Relaxed surfaces of Sr7Ag3 (P63mc)

Miller indices refer to the conventional cell with roughly a = 11.3 Å, c = 7.2 Å. A slab's termination, or an adsorbate's site, needn't be the most stable one. Unless it was free, the lattice is the bulk crystal's, which may come from another functional.

A (10-10) slab (12 Ag and 28 Sr atoms), relaxed in r2SCAN:
40
Lattice="7.312 0 0 0 11.3367 0 0 0 33.3968" pbc="T T F"
Sr 4.537 5.668 7.797
Sr 1.699 2.191 8.204
Sr 1.699 9.146 8.204
Sr 5.309 0 9.236
Ag 6.068 3.119 9.19
Ag 6.068 8.217 9.19
Sr 0.419 5.668 10.182
Ag 2.294 0 10.536
Sr 3.945 3.56 11.482
Sr 3.945 7.777 11.482
Sr 0.285 2.128 12.147
Sr 0.285 9.209 12.147
Ag 5.999 5.668 12.989
Sr 3.855 0 13.401
Sr 1.684 5.668 14.308
Ag 2.298 2.468 14.82
Ag 2.298 8.869 14.82
Sr 5.371 3.545 15.479
Sr 5.371 7.791 15.479
Sr 0.323 0 15.863
Sr 3.979 0 17.534
Sr 1.715 3.545 17.918
Sr 1.715 7.791 17.918
Ag 5.955 2.468 18.577
Ag 5.955 8.869 18.577
Sr 5.34 5.668 19.089
Sr 0.199 0 19.996
Ag 2.343 5.668 20.408
Sr 3.941 2.128 21.25
Sr 3.941 9.209 21.25
Sr 0.289 3.56 21.915
Sr 0.289 7.777 21.915
Ag 5.95 0 22.861
Sr 4.075 5.668 23.215
Sr 1.653 0 24.161
Ag 2.412 3.119 24.207
Ag 2.412 8.217 24.207
Sr 5.355 2.191 25.193
Sr 5.355 9.146 25.193
Sr 0.881 5.668 25.6

A (0001) slab (12 Ag and 28 Sr atoms), relaxed in r2SCAN with the first 20 atoms held:
40
Lattice="11.3367 0 0 -5.6683 9.8178 0 0 0 28.4451" pbc="T T F"
Sr 0 6.545 11.356
Sr 5.668 0.819 11.462
Sr 3.544 4.499 11.462
Sr 7.793 4.499 11.462
Sr 0 2.451 12.841
Sr -3.546 8.592 12.841
Sr 3.546 8.592 12.841
Ag 3.208 1.852 13.433
Ag 8.129 1.852 13.433
Ag 5.668 6.114 13.433
Sr 5.668 3.273 15.012
Sr -2.125 5.319 15.118
Sr 2.125 5.319 15.118
Sr 0 8.998 15.118
Sr 2.123 1.226 16.497
Sr 9.214 1.226 16.497
Sr 5.668 7.367 16.497
Ag 0 3.704 17.089
Ag -2.461 7.966 17.089
Ag 2.461 7.966 17.089
Sr -2.051 5.361 7.85
Sr 2.051 5.361 7.85
Sr 0 8.914 7.85
Sr 5.668 3.273 7.967
Sr 2.13 1.23 9.354
Sr 9.207 1.23 9.354
Sr 5.668 7.359 9.354
Ag 0 3.72 9.828
Ag -2.446 7.958 9.828
Ag 2.446 7.958 9.828
Sr 0 6.545 18.534
Sr 5.668 0.711 18.723
Sr 3.45 4.553 18.723
Sr 7.887 4.553 18.723
Ag 2.924 1.688 19.75
Ag 8.413 1.688 19.75
Ag 5.668 6.442 19.75
Sr 0 2.552 20.124
Sr -3.458 8.542 20.124
Sr 3.458 8.542 20.124

A (10-12) slab (18 Ag and 42 Sr atoms), relaxed in r2SCAN with the first 22 atoms held:
60
Lattice="11.3367 0 0 0 20.953 0 0 0 25.6781" pbc="T T F"
Sr 5.668 3.447 11.126
Ag 5.668 9.097 11.126
Sr 0 12.388 11.698
Sr 0 5.458 11.849
Ag 5.668 17.315 11.967
Sr 3.546 14.786 12.277
Sr 7.791 14.786 12.277
Sr 5.668 20.528 12.455
Ag 3.208 5.103 12.613
Ag 8.129 5.103 12.613
Sr 2.125 8.939 12.982
Sr 9.212 8.939 12.982
Sr 2.123 2.012 13.132
Sr 9.214 2.012 13.132
Sr 2.125 18.648 13.268
Sr 9.212 18.648 13.268
Sr 5.668 6.985 13.597
Sr 5.668 11.34 13.56
Ag 2.461 12.108 13.906
Ag 8.876 12.108 13.906
Sr 0 15.2 14.552
Ag 0 20.849 14.552
Sr 0 13.152 7.701
Sr 5.668 0.621 8.315
Sr 5.668 14.676 8.619
Ag 0 5.678 8.769
Sr 2.103 3.102 9.076
Sr 9.233 3.102 9.076
Sr 0 8.931 9.103
Ag 2.465 14.44 9.35
Ag 8.872 14.44 9.35
Sr 3.55 18.093 9.507
Sr 7.786 18.093 9.507
Sr 3.529 6.872 9.812
Sr 7.808 6.872 9.812
Sr 3.516 11.314 9.868
Sr 7.821 11.314 9.868
Sr 0 20.636 10.304
Sr 0 16.241 10.359
Ag 3.255 0.399 10.481
Ag 8.082 0.399 10.481
Sr 5.668 3.227 15.12
Sr 5.668 17.139 15.101
Ag 0 8.154 15.405
Sr 2.071 5.586 15.567
Sr 9.266 5.586 15.567
Sr 0 11.33 15.779
Ag 2.58 16.963 15.85
Ag 8.756 16.963 15.85
Ag 2.88 2.587 16.285
Ag 8.457 2.587 16.285
Sr 3.402 13.856 16.504
Sr 7.935 13.856 16.504
Sr 3.45 20.441 16.489
Sr 7.887 20.441 16.489
Sr 3.442 9.462 16.69
Sr 7.895 9.462 16.69
Ag 5.668 11.672 16.862
Sr 0 1.859 17.04
Sr 0 18.376 17.047

A (10-11) slab (12 Ag and 28 Sr atoms), relaxed in r2SCAN with the first 17 atoms held:
40
Lattice="11.3367 0 0 5.6683 12.2416 0 0 0 27.5002" pbc="T T F"
Sr 5.668 1.898 12.013
Sr 2.123 4.427 11.981
Sr 9.214 4.427 11.981
Ag 11.337 10.918 12.443
Sr 2.125 0.32 13.32
Sr 9.212 0.32 13.32
Sr 9.214 8.576 13.449
Sr 13.459 8.576 13.449
Sr 5.668 6.112 13.564
Ag 11.337 2.793 13.936
Sr 5.668 9.611 15.518
Sr 11.337 5.628 15.645
Sr 11.337 11.743 15.649
Sr 3.544 3.161 15.762
Sr 7.793 3.161 15.762
Ag 3.208 6.462 15.762
Ag 8.129 6.462 15.762
Sr 5.668 1.655 8.046
Sr 5.668 5.512 9.559
Sr 11.337 1.458 9.793
Sr 11.337 7.197 9.856
Sr 9.236 10.793 9.889
Sr 13.438 10.793 9.889
Ag 3.155 1.808 10.187
Ag 8.182 1.808 10.187
Ag 8.129 7.359 10.74
Ag 14.544 7.359 10.74
Sr 5.668 9.396 11.169
Ag 8.211 11.631 16.341
Ag 14.462 11.631 16.341
Sr 11.337 1.353 16.927
Sr 9.152 8.805 17.741
Sr 13.522 8.805 17.741
Sr 5.668 6.232 17.778
Ag 5.668 3.053 18.323
Ag 11.337 6.771 18.771
Sr 3.582 0.652 19.079
Sr 7.754 0.652 19.079
Sr 2.247 4.641 19.189
Sr 9.089 4.641 19.189
